Relaxed structures from a DFT study of Mo(CH3NCH2)(N(CH3)2) adsorbed on Mo(110)

They can include metastable forms and reference structures, such as a clean host or a free molecule. Learned potentials proposed many of the starting structures, and made any amorphous part.

A slab (C4H11Mo65N2), relaxed in rev-vdW-DF2 with the first 32 atoms held:
82
Lattice="10.9074 0 0 -3.6358 10.2836 0 0 0 25" pbc="T T F"
Mo 0 0 6
Mo 2.727 0 6
Mo 5.454 0 6
Mo 8.181 0 6
Mo -0.909 2.571 6
Mo 1.818 2.571 6
Mo 4.545 2.571 6
Mo 7.272 2.571 6
Mo -1.818 5.142 6
Mo 0.909 5.142 6
Mo 3.636 5.142 6
Mo 6.363 5.142 6
Mo -2.727 7.713 6
Mo 0 7.713 6
Mo 2.727 7.713 6
Mo 5.454 7.713 6
Mo 0.909 1.285 8.226
Mo 3.636 1.285 8.226
Mo 6.363 1.285 8.226
Mo 9.089 1.285 8.226
Mo 0 3.856 8.226
Mo 2.727 3.856 8.226
Mo 5.454 3.856 8.226
Mo 8.181 3.856 8.226
Mo -0.909 6.427 8.226
Mo 1.818 6.427 8.226
Mo 4.545 6.427 8.226
Mo 7.272 6.427 8.226
Mo -1.818 8.998 8.226
Mo 0.909 8.998 8.226
Mo 3.636 8.998 8.226
Mo 6.363 8.998 8.226
Mo 0.93 5.167 10.435
Mo 5.444 7.703 10.448
Mo 4.527 10.251 10.429
Mo 2.716 0.003 10.47
Mo 5.449 0.001 10.465
Mo 10.893 0.005 10.474
Mo -0.908 2.581 10.462
Mo 1.817 2.592 10.453
Mo 4.542 2.572 10.451
Mo 7.276 2.565 10.47
Mo -1.806 5.141 10.469
Mo 3.642 5.141 10.464
Mo 6.377 5.137 10.472
Mo -0.002 7.713 10.461
Mo 2.725 7.711 10.472
Mo 8.171 7.722 10.47
Mo 3.62 1.288 12.605
Mo 6.318 1.289 12.596
Mo 9.022 1.298 12.624
Mo 0.01 3.842 12.64
Mo 2.741 3.854 12.605
Mo 5.45 3.857 12.607
Mo -0.924 6.448 12.603
Mo 1.811 6.413 12.587
Mo 4.552 6.442 12.604
Mo 7.284 6.428 12.6
Mo -1.778 8.979 12.629
Mo 0.911 8.996 12.612
Mo 3.649 9.002 12.592
Mo 0.977 1.259 12.737
Mo 6.357 9.036 12.651
Mo 8.116 3.924 12.797
C -3.117 9.922 14.405
Mo 9.947 2.465 14.502
H 6.789 9.454 14.687
N 0.579 1.028 14.826
H -2.326 9.312 14.909
N 8.324 3.781 14.989
H 6.973 2.158 15.282
H -1.335 5.482 15.268
H 2.54 0.87 15.646
C 7.234 3.122 15.741
H 6.329 3.761 15.748
C 8.703 4.997 15.736
H 7.863 5.719 15.748
C 1.558 1.316 15.889
H 1.696 2.404 15.973
H 7.537 2.945 16.792
H 8.958 4.748 16.785
H 1.206 0.912 16.855

A slab (C4H11Mo65N2), relaxed in rev-vdW-DF2 with the first 32 atoms held:
82
Lattice="10.9074 0 0 -3.6358 10.2836 0 0 0 25" pbc="T T F"
Mo 0 0 6
Mo 2.727 0 6
Mo 5.454 0 6
Mo 8.181 0 6
Mo -0.909 2.571 6
Mo 1.818 2.571 6
Mo 4.545 2.571 6
Mo 7.272 2.571 6
Mo -1.818 5.142 6
Mo 0.909 5.142 6
Mo 3.636 5.142 6
Mo 6.363 5.142 6
Mo -2.727 7.713 6
Mo 0 7.713 6
Mo 2.727 7.713 6
Mo 5.454 7.713 6
Mo 0.909 1.285 8.226
Mo 3.636 1.285 8.226
Mo 6.363 1.285 8.226
Mo 9.089 1.285 8.226
Mo 0 3.856 8.226
Mo 2.727 3.856 8.226
Mo 5.454 3.856 8.226
Mo 8.181 3.856 8.226
Mo -0.909 6.427 8.226
Mo 1.818 6.427 8.226
Mo 4.545 6.427 8.226
Mo 7.272 6.427 8.226
Mo -1.818 8.998 8.226
Mo 0.909 8.998 8.226
Mo 3.636 8.998 8.226
Mo 6.363 8.998 8.226
Mo 9.079 5.145 10.447
Mo 0.932 5.163 10.434
Mo -0.002 7.717 10.448
Mo 4.536 10.277 10.445
Mo 7.239 10.268 10.438
Mo 5.454 0.004 10.457
Mo 10.006 2.543 10.463
Mo 1.827 2.599 10.46
Mo 4.54 2.578 10.476
Mo 7.293 2.556 10.48
Mo 3.649 5.141 10.458
Mo 6.362 5.135 10.465
Mo 2.729 7.72 10.468
Mo 5.448 7.699 10.474
Mo 8.179 7.707 10.456
Mo -0.906 10.271 10.451
Mo 0.952 1.202 12.604
Mo 3.711 1.25 12.633
Mo 6.44 1.263 12.605
Mo 5.439 3.832 12.638
Mo 8.134 3.89 12.604
Mo -0.063 3.96 12.588
Mo 1.812 6.441 12.574
Mo 4.531 6.417 12.595
Mo 7.261 6.412 12.615
Mo -0.939 6.48 12.615
Mo -1.776 8.951 12.617
Mo 0.924 9.018 12.621
Mo 3.645 9.019 12.607
Mo 6.361 9.01 12.563
Mo 9.122 1.342 12.834
Mo 2.68 3.818 12.758
Mo 0.5 2.558 14.487
C 3.655 2.786 14.521
H 3.681 1.672 14.732
N 2.41 3.403 14.899
N 9.539 1.595 15.003
H 4.538 3.229 15.026
H 8.538 3.465 15.259
H 6.713 9.926 15.259
H 3.373 5.143 15.662
C 9.654 0.331 15.762
H 7.618 2.034 15.819
C 8.627 2.483 15.753
C 2.524 4.477 15.899
H 1.606 5.082 15.894
H 5.031 10.126 15.852
H 10.039 0.524 16.783
H 8.999 2.652 16.784
H 2.674 4.048 16.905
